Relaxed structures from a DFT study of these cases:
- Al on In's site with added H near the interface of amorphous Al2O3 on amorphous In3GaZn2O8
- Al on In's site near the interface of amorphous Al2O3 on amorphous In3GaZn2O8

They can include metastable forms and reference structures, such as a clean host or a free molecule. Learned potentials proposed many of the starting structures, and made any amorphous part.

A periodic cell (Al53Ga10HIn29O158Zn20, charge +1), relaxed in r2SCAN:
271
Lattice="11 0 0 0 11 0 0 0 26.1985" pbc="T T T"
O 7.548 9.478 0.246
O 0.336 10.067 0.212
In 8.252 3.524 0.395
In 2.563 3.756 0.641
O 5.556 7.161 0.624
Zn 6.941 0.237 0.822
Zn 3.595 0.346 0.77
O 9.22 5.19 1.027
Ga 5.738 5.273 1.054
In 3.48 7.461 1.109
In 9.402 9.114 1.078
O 5.981 3.197 1.155
O 1.325 7.733 1.165
O 3.859 5.223 1.426
In 0.088 6.035 1.409
Zn 0.056 2.44 1.621
O 9.19 2.249 1.718
O 3.27 9.685 1.744
O 3.29 2.043 1.915
Zn 1.334 9.717 1.963
O 1.04 3.997 2.276
O 5.85 0.116 2.445
O 9.433 7.505 2.414
O 0.861 0.807 2.571
O 8.843 10.53 2.576
Zn 8.448 5.744 2.724
In 5.331 2.13 2.796
O 6.515 5.636 2.778
O 3.944 7.272 3.177
Zn 4.117 5.189 3.427
Ga 10.317 0.122 3.498
Ga 2.336 1.56 3.478
Zn 8.866 2.744 3.535
O 0.555 6.522 3.623
O 0.224 9.456 3.632
In 4.282 9.478 3.571
O 7.157 1.988 3.952
O 9.425 4.52 4.035
Ga 10.181 7.748 4.122
O 4.695 3.523 4.218
In 7.259 10.717 4.157
O 3.546 0.392 4.289
In 0.63 4.451 4.325
Zn 2.301 7.131 4.269
O 6.134 8.947 4.263
O 10.027 1.512 4.625
In 6.388 6.897 4.585
O 2.642 5.302 4.836
O 1.757 2.59 4.899
O 8.522 7.141 5.022
O 2.917 8.732 5.208
Zn 1.155 9.515 5.366
In 6.306 2.905 5.634
O 8.813 10.188 5.605
O 6.828 5.013 5.731
O 10.83 8.114 5.91
O 6.339 0.542 6.004
Zn 4.304 0.54 6.054
In 8.939 5.022 6.074
In 3.119 3.899 6.201
O 0.088 4.852 6.332
O 5.12 6.918 6.276
In 9.125 1.072 6.491
Zn 1.157 1.594 6.526
O 4.512 2.413 6.652
O 8.11 2.981 6.801
In 8.857 8.427 6.839
O 1.194 10.661 6.867
Zn 0.371 6.581 7.079
In 3.829 8.25 7.088
Zn 5.818 5.487 7.361
O 10.605 1.945 7.556
O 4.306 10.302 7.606
O 2.097 2.857 7.75
O 9.331 6.455 7.68
O 1.747 7.768 7.904
O 7.127 8.785 7.962
In 6.416 10.799 8.003
O 4.127 4.748 8.145
Ga 0.878 9.471 8.203
O 8.327 0.581 8.426
In 3.979 2.586 8.726
O 10.124 9.172 8.795
In 7.75 2.804 8.896
O 5.922 1.713 8.983
O 6.764 4.901 9.012
In 0.346 3.071 9.083
O 4.325 7.99 9.173
Zn 8.618 5.613 9.271
O 9.422 3.882 9.738
In 6.478 8.089 9.796
O 1.761 9.694 9.824
In 3.896 10.101 9.786
Zn 2.245 7.576 9.886
O 3.248 1.077 9.982
In 4.718 5.292 10.122
In 9.269 0.118 10.197
Ga 10.076 8.064 10.335
O 5.993 10.093 10.329
O 10.831 1.418 10.424
O 1.793 3.808 10.398
O 8.409 7.213 10.436
Zn 1.472 0.498 10.621
O 0.471 6.931 10.621
O 4.583 3.306 10.756
O 7.936 1.714 10.924
Zn 5.929 1.771 10.982
O 3.205 6.492 11.236
O 5.806 6.671 11.282
O 9.84 9.535 11.522
Ga 2.946 2.811 11.581
In 1.36 5.359 11.834
In 9.23 2.971 11.924
O 3.619 9.232 11.875
Zn 7.735 6.417 12.18
Al 4.432 7.564 12.222
O 2.113 1.306 12.308
Zn 5.532 10.253 12.431
O 10.792 4.086 12.52
O 5.292 1.096 12.648
O 7.877 4.558 12.642
O 2.85 4.148 12.844
O 5.803 8.478 12.979
O 10.052 1.412 13.321
Ga 9.896 8.98 13.302
O 8.559 7.683 13.447
In 2.416 9.465 13.524
Ga 0.865 1.436 13.62
O 0.61 8.345 13.722
H 2.915 6.545 13.76
O 3.527 7.296 13.824
O 0.984 5.697 14.059
Ga 5.96 1.705 14.247
O 5.553 3.602 14.219
Al 7.261 4.102 14.221
Al 0.049 4.223 14.246
O 7.72 2.372 14.429
Zn 3.76 4.171 14.452
O 1.357 10.918 14.538
In 7.053 8.62 14.604
O 6.474 10.649 14.7
O 1.034 2.862 14.76
O 9.438 9.937 14.827
Al 0.686 7.104 15.008
In 9.179 1.082 15.239
O 9.635 4.416 15.288
O 7.256 5.548 15.347
O 3.088 9.284 15.54
O 10.131 7.246 15.845
O 4.047 5.737 15.887
Al 3.683 7.597 15.912
O 5.615 7.643 15.943
O 5.302 1.515 16.034
Al 8.933 5.911 15.972
O 1.949 6.901 16.188
Al 1.889 10.463 16.227
O 3.062 3.494 16.296
Al 9.737 8.974 16.319
Al 6.241 0.056 16.405
Al 5.759 5.816 16.407
Al 1.278 2.605 16.556
O 8.039 8.492 16.598
O 10.452 2.041 16.708
Al 2.402 5.185 16.693
O 2.12 1.089 16.835
O 7.937 0.356 16.858
O 0.325 9.667 16.885
Al 4.584 2.831 16.991
O 0.723 4.332 17.01
Al 9.816 3.638 17.252
O 5.738 4.167 17.25
O 5.506 9.8 17.387
Al 6.537 8.238 17.505
O 8.885 5.202 17.594
O 8.07 2.889 17.768
O 3.857 7.741 17.858
O 6.613 6.405 17.96
Al 7.28 4.434 18.124
O 2.623 10.202 18.134
Al 7.957 1.259 18.371
O 2.576 5.309 18.443
Al 4.118 9.382 18.381
O 4.203 2.025 18.482
Al 0.844 9.613 18.631
Al 2.554 1.097 18.693
O 1.461 2.573 18.713
Al 2.71 6.96 18.966
O 6.479 0.619 19.142
O 10.239 3.518 19.106
Al 1.113 4.38 19.053
O 1.336 8.012 19.157
O 10.151 9.114 19.234
O 6.825 8.544 19.253
O 9.353 0.908 19.39
O 0.062 5.779 19.427
O 0.838 0.218 19.486
Al 10.906 1.87 19.467
Al 7.214 6.808 19.701
O 7.494 4.745 19.872
Al 9.449 5.048 19.899
Al 10.662 7.456 19.899
Al 5.074 1.55 19.98
O 8.928 6.822 20.018
O 4.534 9.362 20.149
Al 6.383 10 20.3
Al 9.473 10.36 20.254
O 3.341 0.859 20.396
O 3.431 6.797 20.558
O 1.839 4.312 20.873
O 5.928 6.403 20.876
O 5.908 2.843 20.972
O 7.972 10.229 21.073
O 0.465 1.912 21.209
Al 6.128 4.646 21.322
Al 4.828 7.77 21.323
Al 0.972 0.202 21.414
O 5.568 0.376 21.378
O 2.071 9.821 21.531
Al 3.789 10.476 21.496
O 9.831 4.646 21.596
Al 2.932 5.499 21.635
O 0.137 7.452 21.614
O 10.431 10.412 21.705
O 6.168 8.804 21.973
Al 1.361 3.102 22.067
O 4.352 4.585 22.205
Al 6.501 1.69 22.311
Al 1.686 8.163 22.387
Al 0.089 5.769 22.5
O 3.615 8.291 22.591
O 8.163 2.296 22.686
Al 7.551 9.591 22.667
O 7.173 4.859 22.828
O 1.869 6.307 22.789
O 2.749 2.42 22.995
Al 8.815 4.103 22.954
O 0.616 4.045 23.313
O 3.971 10.924 23.297
O 0.999 0.428 23.409
Al 10.459 10.025 23.412
Al 4.126 3.406 23.513
O 8.98 8.92 23.471
O 7.011 0.094 23.57
O 5.571 2.392 23.691
O 9.797 5.895 23.747
Al 2.63 0.865 23.869
O 0.735 8.815 23.861
O 4.987 6.441 24.072
Al 6.534 5.764 24.233
Al 4.117 7.905 24.221
Al 8.534 1.517 24.264
Al 9.23 7.389 24.411
Al 5.395 10.803 24.36
O 9.825 0.333 24.562
O 9.328 3.367 24.596
O 7.532 7.123 24.838
O 5.356 9.099 24.828
Al 0.06 3.848 24.952
O 3.988 3.391 25.298
Al 0.513 0.608 25.366
O 2.79 8.035 25.355
O 2.33 0.61 25.547
Al 5.669 2.588 25.595
O 6.571 4.609 25.579
Al 0.996 8.406 25.625
O 7.447 1.788 25.659
O 5.173 0.765 25.842
O 10.244 7.759 25.805
Al 6.525 8.211 25.829
O 0.447 2.334 25.861
O 0.998 4.955 25.961

A periodic cell (Al53Ga10HIn29O158Zn20, charge +1), relaxed in r2SCAN:
271
Lattice="11 0 0 0 11 0 0 0 26.1985" pbc="T T T"
O 7.531 9.473 0.24
O 0.327 10.065 0.205
In 8.241 3.514 0.389
O 5.539 7.147 0.636
In 2.545 3.734 0.658
Zn 6.949 0.241 0.826
Zn 3.592 0.34 0.777
O 9.215 5.173 1.022
Ga 5.716 5.253 1.063
In 3.461 7.447 1.109
In 9.393 9.12 1.06
O 5.958 3.183 1.165
O 1.312 7.732 1.163
O 3.84 5.207 1.44
In 0.076 6.031 1.399
Zn 0.039 2.397 1.63
O 9.168 2.232 1.708
O 3.261 9.676 1.739
O 3.274 2.028 1.933
Zn 1.326 9.721 1.958
O 1.029 3.948 2.283
O 5.843 0.12 2.432
O 9.426 7.494 2.375
O 8.825 10.54 2.541
O 0.853 0.774 2.588
Zn 8.444 5.733 2.718
In 5.305 2.125 2.813
O 6.512 5.615 2.772
O 3.92 7.262 3.175
Zn 4.078 5.18 3.445
Ga 10.286 0.086 3.511
Ga 2.32 1.537 3.496
Zn 8.838 2.738 3.515
O 0.548 6.49 3.595
O 0.204 9.428 3.611
In 4.253 9.464 3.57
O 7.137 1.983 3.964
O 9.412 4.501 4.029
Ga 10.184 7.723 4.072
In 7.236 10.71 4.126
O 4.682 3.525 4.242
O 6.117 8.943 4.241
O 3.579 0.401 4.285
In 0.618 4.42 4.319
Zn 2.286 7.108 4.282
In 6.366 6.891 4.54
O 10.05 1.534 4.59
O 2.603 5.269 4.845
O 1.748 2.56 4.929
O 8.512 7.106 4.954
O 2.847 8.757 5.178
Zn 1.092 9.519 5.376
O 8.883 10.177 5.469
In 6.295 2.906 5.65
O 6.821 5.022 5.751
O 10.814 8.071 5.87
O 6.383 0.505 6.021
Zn 4.34 0.505 6.055
In 8.936 5.004 6.062
O 4.933 6.868 6.086
In 3.114 3.863 6.212
O 0.086 4.83 6.325
In 9.161 1.031 6.416
Zn 1.098 1.617 6.568
O 4.518 2.369 6.658
In 8.859 8.394 6.727
O 8.1 2.953 6.779
O 1.022 10.679 6.873
In 3.789 8.245 7.038
Zn 0.357 6.561 7.07
Zn 5.711 5.572 7.268
O 10.512 2.062 7.574
O 4.292 10.259 7.586
O 9.34 6.438 7.659
O 7.089 8.679 7.706
O 2.118 2.786 7.791
O 1.711 7.779 7.872
In 6.446 10.692 7.995
O 4.14 4.697 8.117
Ga 0.894 9.483 8.237
O 8.424 0.411 8.351
In 4.057 2.568 8.734
In 8.027 2.492 8.834
O 10.157 9.165 8.865
O 6.055 1.74 8.972
O 6.576 5.72 8.998
In 0.409 3.086 9.121
O 4.278 7.869 9.109
Zn 8.579 5.59 9.227
In 6.497 7.837 9.53
O 9.361 3.868 9.712
Zn 2.229 7.565 9.841
O 1.853 9.688 9.823
In 4.017 10.015 9.817
O 3.44 1.026 10.012
In 4.644 5.407 10.113
O 6.123 9.9 10.066
In 9.398 10.988 10.157
O 10.929 1.351 10.347
O 1.869 3.871 10.395
O 8.446 7.186 10.444
Ga 10.1 8.006 10.367
Zn 1.628 0.523 10.607
O 0.494 6.88 10.599
O 4.642 3.378 10.726
O 8.031 1.564 10.891
Zn 5.985 1.763 10.951
O 3.18 6.593 11.267
O 5.774 6.692 11.432
Ga 3.024 2.888 11.604
O 9.901 9.484 11.552
In 9.235 2.903 11.9
In 1.4 5.401 11.889
O 3.767 9.371 11.977
Zn 7.737 6.349 12.119
H 6.685 8.637 12.15
O 2.154 1.396 12.288
Al 4.42 7.593 12.286
O 10.868 3.959 12.416
O 7.949 4.515 12.571
O 5.309 1.314 12.689
O 2.909 4.212 12.862
O 6.026 8.646 12.853
Zn 5.276 10.46 12.966
O 10.05 1.358 13.309
Ga 9.896 8.963 13.32
O 8.542 7.673 13.412
Ga 0.882 1.425 13.586
In 2.432 9.328 13.599
O 0.592 8.317 13.732
O 3.683 7.486 13.892
O 0.848 5.661 14.015
Ga 5.893 2.109 14.231
O 5.719 3.946 14.238
Al 10.966 4.177 14.15
Al 7.562 4.23 14.275
Zn 3.967 4.727 14.255
O 7.72 2.414 14.428
O 1.377 10.9 14.496
O 0.944 2.849 14.744
In 7.159 8.57 14.709
O 6.275 10.476 14.704
O 9.382 9.902 14.848
O 9.433 4.479 14.996
Al 0.689 7.058 14.979
In 9.157 1.089 15.225
O 7.301 5.714 15.363
O 3.079 9.332 15.633
Al 3.7 7.616 15.801
O 5.239 1.609 15.929
O 4.086 5.77 15.912
O 10.153 7.248 15.862
Al 8.977 5.915 15.979
O 5.651 7.689 15.97
O 1.959 6.877 16.138
Al 1.859 10.498 16.223
Al 6.116 0.099 16.332
O 2.986 3.529 16.327
Al 5.802 5.855 16.421
Al 9.762 8.967 16.361
Al 1.252 2.644 16.52
O 10.394 2.048 16.702
Al 2.378 5.188 16.681
O 8.076 8.523 16.702
O 7.814 0.413 16.781
O 2.067 1.117 16.838
O 0.315 9.702 16.903
Al 4.521 2.896 16.966
O 0.617 4.33 17.012
O 5.746 4.184 17.237
Al 9.791 3.562 17.423
O 5.484 9.854 17.411
O 8.89 5.137 17.549
Al 6.527 8.283 17.542
O 8.046 2.873 17.848
O 3.862 7.748 17.857
O 6.632 6.418 17.985
Al 7.266 4.436 18.146
O 2.6 10.241 18.169
Al 7.915 1.217 18.356
O 4.207 2.025 18.445
O 2.53 5.319 18.433
Al 4.087 9.394 18.372
Al 2.541 1.121 18.69
Al 0.845 9.624 18.652
O 1.427 2.578 18.752
Al 2.715 6.968 18.952
Al 1.102 4.38 19.087
O 1.327 8.005 19.147
O 6.464 0.611 19.17
O 10.209 3.493 19.203
O 10.148 9.103 19.241
O 6.804 8.557 19.284
O 9.335 0.872 19.357
O 0.029 5.764 19.443
O 0.811 0.214 19.532
Al 10.893 1.845 19.524
Al 7.205 6.821 19.72
O 7.496 4.758 19.889
Al 10.661 7.45 19.906
Al 5.063 1.564 19.968
Al 9.428 5.052 19.97
O 8.918 6.828 20.042
O 4.511 9.376 20.154
Al 6.36 10.015 20.318
Al 9.46 10.344 20.262
O 3.339 0.89 20.387
O 3.418 6.792 20.553
O 1.828 4.313 20.89
O 5.916 6.412 20.89
O 5.892 2.86 20.964
O 7.958 10.23 21.085
O 0.441 1.905 21.257
Al 6.108 4.657 21.339
Al 4.806 7.784 21.317
O 5.549 0.393 21.392
Al 0.948 0.194 21.456
O 2.069 9.83 21.544
Al 3.777 10.507 21.489
O 9.822 4.645 21.644
Al 2.921 5.506 21.645
O 0.138 7.444 21.62
O 10.409 10.397 21.723
O 6.141 8.817 21.984
Al 1.354 3.102 22.088
O 4.338 4.588 22.214
Al 6.476 1.708 22.308
Al 1.683 8.162 22.397
Al 0.087 5.767 22.537
O 3.598 8.268 22.597
O 8.142 2.29 22.691
Al 7.535 9.587 22.675
O 7.159 4.857 22.841
O 1.862 6.305 22.807
O 2.744 2.414 23.003
Al 8.792 4.085 22.979
O 0.621 4.046 23.337
O 3.96 10.917 23.3
O 0.993 0.422 23.427
Al 10.431 10 23.427
Al 4.111 3.413 23.527
O 8.956 8.9 23.477
O 7.006 0.089 23.586
O 5.558 2.402 23.694
O 9.796 5.891 23.78
Al 2.627 0.862 23.884
O 0.723 8.81 23.863
O 4.966 6.419 24.098
Al 4.104 7.889 24.226
Al 8.495 1.477 24.26
Al 6.517 5.752 24.251
Al 9.209 7.378 24.428
Al 5.383 10.788 24.366
O 9.805 0.316 24.563
O 9.315 3.356 24.603
O 5.341 9.083 24.83
O 7.514 7.109 24.855
Al 0.044 3.84 24.968
O 3.971 3.384 25.31
Al 0.502 0.603 25.36
O 2.777 8.028 25.356
O 2.321 0.613 25.56
Al 5.651 2.579 25.604
O 6.556 4.592 25.589
Al 0.987 8.403 25.627
O 7.429 1.779 25.662
O 5.156 0.759 25.837
O 10.234 7.761 25.803
Al 6.506 8.201 25.843
O 0.429 2.323 25.867
O 0.99 4.944 25.975

A periodic cell (Al53Ga10HIn29O158Zn20, net moment 1 μB), relaxed in r2SCAN:
271
Lattice="11 0 0 0 11 0 0 0 26.1985" pbc="T T T"
O 7.547 9.482 0.233
O 0.342 10.067 0.199
In 8.225 3.527 0.419
O 5.538 7.161 0.606
In 2.558 3.75 0.651
Zn 6.968 0.245 0.837
Zn 3.605 0.344 0.782
O 9.221 5.194 1.003
Ga 5.726 5.274 1.049
O 5.974 3.19 1.148
In 3.465 7.463 1.107
In 9.397 9.111 1.088
O 1.312 7.731 1.155
O 3.851 5.225 1.415
In 0.091 6.021 1.434
Zn 0.046 2.429 1.632
O 9.178 2.249 1.716
O 3.267 9.678 1.736
O 3.281 2.044 1.908
Zn 1.332 9.722 1.962
O 1.03 3.991 2.275
O 5.843 0.122 2.424
O 9.43 7.498 2.411
O 0.854 0.796 2.563
O 8.834 10.544 2.553
Zn 8.448 5.742 2.715
In 5.319 2.128 2.801
O 6.517 5.633 2.754
O 3.931 7.27 3.166
Zn 4.118 5.204 3.424
Ga 10.304 0.11 3.506
Ga 2.327 1.553 3.474
Zn 8.862 2.749 3.541
O 0.551 6.516 3.617
O 0.212 9.447 3.617
In 4.276 9.472 3.575
O 7.154 1.987 3.938
O 9.427 4.527 4.022
Ga 10.177 7.74 4.124
O 4.699 3.539 4.207
O 6.144 8.935 4.218
In 7.249 10.717 4.154
O 3.555 0.4 4.271
In 0.63 4.442 4.333
Zn 2.296 7.133 4.281
O 10.043 1.526 4.606
In 6.393 6.893 4.583
O 2.635 5.303 4.821
O 1.765 2.59 4.893
O 8.524 7.141 5.018
O 2.918 8.737 5.201
Zn 1.151 9.509 5.356
In 6.316 2.908 5.626
O 8.835 10.19 5.567
O 6.831 5.018 5.724
O 10.835 8.109 5.905
O 6.32 0.523 5.981
Zn 4.292 0.55 6.051
In 8.943 5.029 6.072
In 3.142 3.914 6.188
O 0.09 4.848 6.337
O 5.106 6.919 6.259
In 9.162 1.071 6.477
Zn 1.185 1.59 6.525
O 4.525 2.423 6.641
O 8.139 2.979 6.759
In 8.854 8.435 6.837
O 1.192 10.658 6.85
Zn 0.372 6.581 7.094
In 3.828 8.253 7.095
Zn 5.83 5.512 7.363
O 10.638 1.919 7.573
O 4.283 10.318 7.607
O 2.123 2.863 7.73
O 9.344 6.468 7.674
O 1.748 7.775 7.911
O 7.125 8.776 7.968
In 6.412 10.791 7.988
O 4.138 4.761 8.147
Ga 0.879 9.474 8.195
O 8.327 0.581 8.379
In 4.002 2.625 8.724
O 10.125 9.185 8.807
O 5.925 1.725 8.945
In 7.761 2.808 8.85
O 6.782 4.901 8.995
In 0.396 3.105 9.059
O 4.326 7.996 9.178
Zn 8.617 5.629 9.261
O 9.451 3.89 9.672
In 6.472 8.105 9.834
O 1.756 9.735 9.813
In 3.879 10.133 9.776
Zn 2.269 7.586 9.899
O 3.247 1.149 10.024
In 9.284 0.082 10.139
In 4.727 5.324 10.125
Ga 10.101 8.048 10.344
O 5.991 10.141 10.278
O 10.803 1.456 10.434
O 1.873 3.817 10.374
O 8.423 7.21 10.444
Zn 1.441 0.502 10.635
O 0.51 6.934 10.638
O 4.665 3.332 10.801
O 7.959 1.692 10.874
Zn 5.982 1.772 10.938
O 3.236 6.512 11.257
O 5.816 6.657 11.341
Ga 2.978 2.744 11.532
O 9.848 9.519 11.529
In 9.334 2.947 11.758
O 3.66 9.286 11.849
In 1.48 5.373 11.875
Zn 7.736 6.386 12.167
O 2.091 1.286 12.311
Al 4.432 7.589 12.323
Zn 5.494 10.284 12.324
O 10.877 4.055 12.408
O 7.908 4.485 12.545
O 5.329 1.137 12.633
O 2.922 4.064 12.831
O 5.91 8.55 12.897
H 5.495 3.779 13.01
O 10.019 1.44 13.338
Ga 9.899 8.927 13.289
O 8.575 7.614 13.491
Ga 0.843 1.395 13.612
In 2.464 9.383 13.565
O 0.606 8.314 13.712
O 3.546 7.482 13.872
O 5.625 3.697 13.971
Al 10.991 4.182 14.138
O 0.973 5.609 14.085
Ga 6.028 1.618 14.242
Al 7.63 4.132 14.244
Zn 3.707 4.373 14.446
O 1.34 10.882 14.53
O 7.689 2.379 14.566
In 7.06 8.653 14.578
O 0.956 2.843 14.748
O 6.488 10.701 14.742
O 9.42 9.906 14.815
O 9.436 4.49 14.938
Al 0.73 7.061 14.959
In 9.172 1.04 15.244
O 7.224 5.567 15.317
O 3.085 9.335 15.639
Al 3.674 7.6 15.729
O 4.053 5.729 15.849
O 10.175 7.222 15.836
Al 8.926 5.942 15.889
O 5.625 7.661 15.928
O 5.279 1.577 16.004
O 1.951 6.9 16.188
Al 1.851 10.478 16.227
O 3.011 3.518 16.285
Al 9.753 8.937 16.298
Al 6.215 0.102 16.445
Al 5.758 5.845 16.377
Al 1.222 2.619 16.523
O 8.053 8.465 16.592
O 10.395 2.06 16.714
Al 2.346 5.2 16.686
O 7.92 0.364 16.889
O 2.059 1.107 16.855
O 0.295 9.686 16.91
Al 4.53 2.856 16.991
O 0.64 4.32 17.014
O 5.725 4.17 17.199
Al 9.782 3.579 17.412
O 5.498 9.816 17.387
O 8.88 5.147 17.472
Al 6.527 8.245 17.483
O 8.042 2.886 17.853
O 6.627 6.389 17.944
O 3.884 7.716 17.864
Al 7.261 4.46 18.094
O 2.601 10.226 18.178
Al 4.09 9.368 18.341
Al 7.939 1.246 18.409
O 2.539 5.302 18.436
O 4.178 2.035 18.48
Al 0.837 9.615 18.65
Al 2.524 1.103 18.708
O 1.427 2.579 18.763
Al 2.716 6.961 18.943
O 6.446 0.613 19.138
Al 1.103 4.379 19.089
O 1.326 7.996 19.146
O 10.205 3.505 19.192
O 6.814 8.538 19.236
O 10.153 9.107 19.267
O 9.339 0.905 19.422
O 0.027 5.762 19.436
O 0.812 0.218 19.527
Al 10.896 1.859 19.535
Al 7.202 6.809 19.689
O 7.497 4.761 19.853
Al 10.66 7.449 19.902
Al 5.053 1.553 19.983
Al 9.426 5.052 19.968
O 8.915 6.824 20.027
O 4.517 9.364 20.133
Al 6.359 9.989 20.288
Al 9.468 10.351 20.275
O 3.325 0.875 20.408
O 3.41 6.789 20.553
O 1.82 4.319 20.895
O 5.91 6.398 20.856
O 5.908 2.843 20.966
O 7.952 10.221 21.064
O 0.449 1.911 21.262
Al 6.112 4.646 21.321
Al 4.808 7.771 21.301
O 5.554 0.375 21.374
Al 0.956 0.197 21.46
O 2.058 9.816 21.532
Al 3.776 10.476 21.488
O 9.823 4.647 21.639
Al 2.922 5.506 21.646
O 0.135 7.436 21.618
O 10.409 10.414 21.735
O 6.153 8.794 21.954
Al 1.356 3.107 22.096
O 4.342 4.579 22.196
Al 6.494 1.679 22.316
Al 1.679 8.164 22.392
Al 0.089 5.77 22.536
O 3.606 8.289 22.582
O 8.154 2.299 22.693
Al 7.528 9.588 22.66
O 7.16 4.867 22.824
O 1.867 6.311 22.809
O 2.748 2.425 23.004
Al 8.795 4.106 22.981
O 0.616 4.056 23.338
O 3.962 10.92 23.292
O 1.009 0.423 23.421
Al 10.431 10.011 23.436
Al 4.124 3.413 23.518
O 8.954 8.914 23.47
O 6.989 0.09 23.553
O 5.566 2.398 23.685
O 9.785 5.899 23.769
Al 2.637 0.871 23.883
O 0.718 8.809 23.858
O 4.963 6.429 24.053
Al 6.514 5.765 24.234
Al 4.107 7.9 24.215
Al 8.548 1.54 24.276
Al 9.207 7.391 24.424
Al 5.386 10.797 24.359
O 9.821 0.337 24.564
O 9.32 3.364 24.603
O 7.51 7.123 24.835
O 5.35 9.091 24.813
Al 0.049 3.851 24.976
O 3.984 3.393 25.297
O 2.779 8.039 25.344
Al 0.518 0.608 25.372
O 2.335 0.624 25.558
Al 5.66 2.579 25.595
O 6.561 4.608 25.571
Al 0.985 8.406 25.627
O 7.443 1.787 25.655
O 5.164 0.765 25.829
O 10.226 7.778 25.799
Al 6.515 8.219 25.833
O 0.434 2.331 25.864
O 0.997 4.959 25.968
